Relaxed structures: P4/nmm LaOF(100) on C2/m Ga2O3(100)

3 cells of LaOF(100) on 4 of Ga2O3(100), with [001] along [010]; the film is strained by +4.9% and −4.6% in the plane and +0.5% along its normal. The learned potential PET-MAD placed the film on the substrate, for up to three pairs of terminations. DFT then relaxed up to 6 Å on each side of the interface, with the rest of the substrate held and the rest of the film rigid, and the same atoms of each slab alone.

The interface (27 F, 64 Ga, 27 La and 123 O atoms), relaxed in r2SCAN+rVV10:
241
Lattice="6.0793 0 0 0 11.6139 0 0 0 53.76" pbc="T T F"
O 1.518 1.219 6.583
O 4.557 1.219 6.583
O 1.52 4.522 6.602
O 4.559 4.522 6.602
O 1.518 7.026 6.583
O 4.557 7.026 6.583
O 1.52 10.329 6.602
O 4.559 10.329 6.602
Ga 3.038 5.777 6.86
Ga 6.077 5.777 6.86
Ga 3.038 11.584 6.86
Ga 6.077 11.584 6.86
Ga 1.519 2.866 7.461
Ga 4.559 2.866 7.461
Ga 1.519 8.673 7.461
Ga 4.559 8.673 7.461
O -0.001 2.855 8.523
O 3.039 2.855 8.523
O -0.001 8.661 8.523
O 3.039 8.661 8.523
O 0 5.8 8.751
O 3.04 5.8 8.751
O 0 11.607 8.751
O 3.04 11.607 8.751
Ga 1.52 5.769 9.766
Ga 4.559 5.769 9.766
Ga 1.52 11.575 9.766
Ga 4.559 11.575 9.766
Ga 3.038 2.958 10.472
Ga 6.077 2.958 10.472
Ga 3.038 8.765 10.472
Ga 6.077 8.765 10.472
O 1.518 4.153 10.607
O 4.558 4.153 10.607
O 1.518 9.96 10.607
O 4.558 9.96 10.607
O 1.519 1.573 10.676
O 4.559 1.573 10.676
O 1.519 7.38 10.676
O 4.559 7.38 10.676
O 0 2.749 12.495
O 3.04 2.749 12.495
O 0 8.556 12.495
O 3.04 8.556 12.495
O 0 0.141 12.583
O 3.04 0.141 12.583
O 0 5.948 12.583
O 3.04 5.948 12.583
Ga 1.52 1.353 12.663
Ga 4.559 1.353 12.663
Ga 1.52 7.16 12.663
Ga 4.559 7.16 12.663
Ga 0 4.341 13.471
Ga 3.04 4.341 13.471
Ga 0 10.148 13.471
Ga 3.04 10.148 13.471
O 1.52 4.299 14.51
O 4.559 4.299 14.51
O 1.52 10.106 14.51
O 4.559 10.106 14.51
O 1.52 1.485 14.594
O 4.559 1.485 14.594
O 1.52 7.292 14.594
O 4.559 7.292 14.594
Ga 0 1.442 15.632
Ga 3.04 1.442 15.632
Ga 0 7.249 15.632
Ga 3.04 7.249 15.632
Ga 1.52 4.431 16.44
Ga 4.559 4.431 16.44
Ga 1.52 10.237 16.44
Ga 4.559 10.237 16.44
O 0 5.643 16.52
O 3.04 5.643 16.52
O 0 11.45 16.52
O 3.04 11.45 16.52
O 0 3.035 16.608
O 3.04 3.035 16.608
O 0 8.842 16.608
O 3.04 8.842 16.608
O 1.52 4.206 18.437
O 4.559 4.206 18.437
O 1.52 10.013 18.437
O 4.559 10.013 18.437
O 1.52 1.599 18.525
O 4.559 1.599 18.525
O 1.52 7.406 18.525
O 4.559 7.406 18.525
Ga 0 2.811 18.605
Ga 3.04 2.811 18.605
Ga 0 8.618 18.605
Ga 3.04 8.618 18.605
Ga 1.52 5.799 19.412
Ga 4.559 5.799 19.412
Ga 1.52 11.606 19.412
Ga 4.559 11.606 19.412
O 0 2.942 20.535
O 3.04 2.942 20.535
O 0 5.756 20.451
O 3.04 5.756 20.451
O 0 8.749 20.535
O 3.04 8.749 20.535
O 0 11.563 20.451
O 3.04 11.563 20.451
Ga 1.52 2.9 21.574
Ga 4.559 2.9 21.574
Ga 1.52 8.707 21.574
Ga 4.559 8.707 21.574
Ga 0 0.081 22.381
Ga 3.04 0.081 22.381
Ga 0 5.888 22.381
Ga 3.04 5.888 22.381
O 1.52 1.293 22.461
O 4.559 1.293 22.461
O 1.52 4.492 22.549
O 4.559 4.492 22.549
O 1.52 7.1 22.461
O 4.559 7.1 22.461
O 1.52 10.299 22.549
O 4.559 10.299 22.549
O 0.003 11.447 24.346
O 3.039 11.443 24.345
O 0.004 3.104 24.396
O 3.04 3.113 24.399
O 0.004 5.696 24.408
O 3.033 5.695 24.407
Ga 1.518 4.311 24.549
Ga 4.564 4.311 24.547
O 0.003 8.841 24.505
O 3.033 8.847 24.508
Ga 1.516 10.047 24.55
Ga 4.561 10.037 24.547
Ga 0.006 1.473 25.192
Ga 3.041 1.475 25.17
Ga 3.008 7.259 25.449
Ga 0.015 7.258 25.458
O 1.534 1.442 26.201
O 4.554 1.442 26.188
O 1.517 4.366 26.492
O 4.57 4.367 26.481
O 1.515 7.236 26.521
O 4.547 7.236 26.451
O 1.516 10.204 26.491
O 4.569 10.204 26.478
Ga 3.047 4.356 27.497
Ga 3.046 10.181 27.49
Ga 0.002 4.39 27.559
Ga 0 10.149 27.551
Ga 4.598 1.455 28.042
Ga 1.485 1.454 28.057
O 6.077 0.219 28.339
O 6.078 2.697 28.322
O 3.056 0.222 28.414
O 3.056 2.694 28.4
Ga 4.583 7.264 28.396
O 3.067 5.911 28.53
O 6.041 5.948 28.526
O 3.067 8.619 28.513
O 6.042 8.579 28.5
Ga 1.442 7.264 28.616
O 1.617 7.275 30.539
F 4.553 7.276 30.511
O 1.669 3.384 30.966
F 4.564 3.386 31.029
La 2.942 5.242 30.963
La 2.939 9.309 30.955
O 1.667 11.167 30.968
F 4.562 11.163 31.033
La 2.941 1.468 31.066
La 0.255 3.411 32.819
La 0.248 7.276 32.759
La 0.254 11.139 32.82
O 1.597 5.414 32.861
F 4.585 5.429 32.865
O 1.598 9.136 32.858
F 4.582 9.12 32.861
O 1.588 1.469 32.956
F 4.593 1.469 32.985
O 1.466 3.429 34.935
F 4.53 3.438 34.938
O 1.413 7.276 34.916
F 4.529 7.276 34.935
O 1.466 11.122 34.935
F 4.531 11.114 34.938
La 2.825 1.469 34.98
La 2.81 5.358 34.964
La 2.811 9.194 34.962
O 1.534 1.466 36.98
F 4.52 1.468 36.981
La 0.185 3.411 36.979
O 1.534 5.337 36.98
F 4.52 5.339 36.981
La 0.185 7.283 36.979
O 1.534 9.208 36.98
F 4.52 9.211 36.981
La 0.185 11.154 36.979
La 2.804 1.45 39.021
O 1.451 3.395 39.021
F 4.543 3.398 39.021
La 2.804 5.322 39.021
O 1.451 7.267 39.021
F 4.543 7.269 39.021
La 2.804 9.193 39.021
O 1.451 11.138 39.021
F 4.543 11.14 39.021
O 1.534 1.466 41.061
F 4.52 1.468 41.062
La 0.185 3.411 41.06
O 1.534 5.337 41.061
F 4.52 5.339 41.062
La 0.185 7.283 41.06
O 1.534 9.208 41.061
F 4.52 9.211 41.062
La 0.185 11.154 41.06
La 2.812 1.47 43.068
O 1.445 3.403 43.116
F 4.534 3.405 43.102
La 2.812 5.342 43.068
O 1.445 7.275 43.116
F 4.534 7.276 43.102
La 2.812 9.213 43.068
O 1.445 11.146 43.116
F 4.534 11.147 43.102
F 4.571 1.47 45.128
F 4.571 5.342 45.128
F 4.571 9.213 45.128
O 1.605 1.47 45.152
O 1.605 5.341 45.152
O 1.605 9.212 45.152
La 0.252 3.403 45.27
La 0.252 7.274 45.27
La 0.252 11.146 45.27
La 2.906 1.467 47.039
La 2.906 5.339 47.039
La 2.906 9.21 47.039
F 4.552 3.402 47.127
F 4.552 7.274 47.127
F 4.552 11.145 47.127
O 1.672 3.403 47.181
O 1.672 7.274 47.181
O 1.672 11.146 47.181

The strained slab of P4/nmm LaOF(100) alone (27 F, 27 La and 27 O atoms), relaxed in r2SCAN+rVV10:
81
Lattice="6.0793 0 0 0 11.6139 0 0 0 30.24" pbc="T T F"
O 1.705 3.408 6.957
F 4.574 3.407 7.019
O 1.704 7.279 6.957
F 4.574 7.279 7.018
O 1.704 11.15 6.957
F 4.574 11.15 7.018
La 2.934 1.472 7.119
La 2.934 5.343 7.119
La 2.934 9.215 7.119
La 0.271 3.408 8.881
La 0.271 7.279 8.88
La 0.271 11.15 8.881
O 1.626 1.472 8.99
F 4.606 1.472 9.015
O 1.626 5.343 8.99
F 4.606 5.343 9.014
O 1.626 9.214 8.99
F 4.606 9.214 9.015
O 1.46 3.407 11.023
F 4.54 3.408 11.041
O 1.46 7.279 11.023
F 4.54 7.279 11.042
O 1.46 11.15 11.023
F 4.54 11.15 11.042
La 2.835 1.472 11.074
La 2.835 5.343 11.074
La 2.835 9.214 11.074
O 1.551 1.468 13.08
F 4.537 1.471 13.081
La 0.202 3.414 13.078
O 1.551 5.34 13.08
F 4.537 5.342 13.081
La 0.202 7.285 13.078
O 1.551 9.211 13.08
F 4.537 9.213 13.081
La 0.202 11.156 13.078
La 2.82 1.453 15.12
O 1.468 3.398 15.12
F 4.56 3.4 15.121
La 2.82 5.324 15.12
O 1.468 7.269 15.12
F 4.56 7.272 15.121
La 2.82 9.196 15.12
O 1.468 11.141 15.12
F 4.56 11.143 15.121
O 1.551 1.468 17.161
F 4.537 1.471 17.162
La 0.202 3.414 17.159
O 1.551 5.34 17.161
F 4.537 5.342 17.162
La 0.202 7.285 17.159
O 1.551 9.211 17.161
F 4.537 9.213 17.162
La 0.202 11.156 17.159
La 2.829 1.473 19.167
O 1.462 3.406 19.215
F 4.55 3.407 19.202
La 2.829 5.344 19.167
O 1.462 7.277 19.215
F 4.55 7.279 19.202
La 2.829 9.216 19.167
O 1.462 11.148 19.215
F 4.55 11.15 19.202
F 4.588 1.473 21.228
F 4.588 5.344 21.228
F 4.588 9.216 21.228
O 1.621 1.472 21.251
O 1.621 5.344 21.251
O 1.621 9.215 21.251
La 0.269 3.406 21.37
La 0.269 7.277 21.37
La 0.269 11.148 21.37
La 2.922 1.47 23.139
La 2.922 5.341 23.139
La 2.922 9.212 23.139
F 4.569 3.405 23.227
F 4.569 7.276 23.227
F 4.569 11.148 23.227
O 1.689 3.406 23.281
O 1.689 7.277 23.281
O 1.689 11.148 23.281
